Relaxed surfaces of RuMg2Cl6 (C2/m)

Miller indices refer to the conventional cell with roughly a = 6.2 Å, b = 10.7 Å, c = 6.1 Å, beta = 109.6°. A slab's termination, or an adsorbate's site, needn't be the most stable one. Unless it was free, the lattice is the bulk crystal's, which may come from another functional.

A (001) slab (18 Cl, 6 Mg and 3 Ru atoms), relaxed in r2SCAN+rVV10:
27
Lattice="6.1688 0 0 3.0822 5.3436 0 0 0 28.7129" pbc="T T F"
Cl 6.139 0.051 7.19
Cl 3.148 1.777 7.191
Cl 6.139 3.505 7.191
Ru 5.142 1.778 8.552
Mg 2.057 3.559 8.551
Mg 5.14 5.34 8.551
Cl 4.145 0.051 9.912
Cl 7.136 1.778 9.912
Cl 4.144 3.505 9.908
Cl 5.12 1.815 13
Cl 2.129 3.541 12.997
Cl 5.12 5.269 12.997
Mg 1.038 1.761 14.356
Ru 4.123 3.542 14.356
Mg 7.208 5.324 14.356
Cl 3.125 1.816 15.716
Cl 6.117 3.544 15.716
Cl 3.125 5.27 15.713
Cl 1.018 1.691 18.801
Cl 4.101 3.58 18.805
Cl 7.278 5.307 18.801
Mg 3.105 1.745 20.162
Mg 6.188 3.526 20.162
Ru 3.103 5.307 20.161
Cl 5.192 1.69 21.523
Cl 2.107 3.58 21.522
Cl 5.097 5.308 21.522
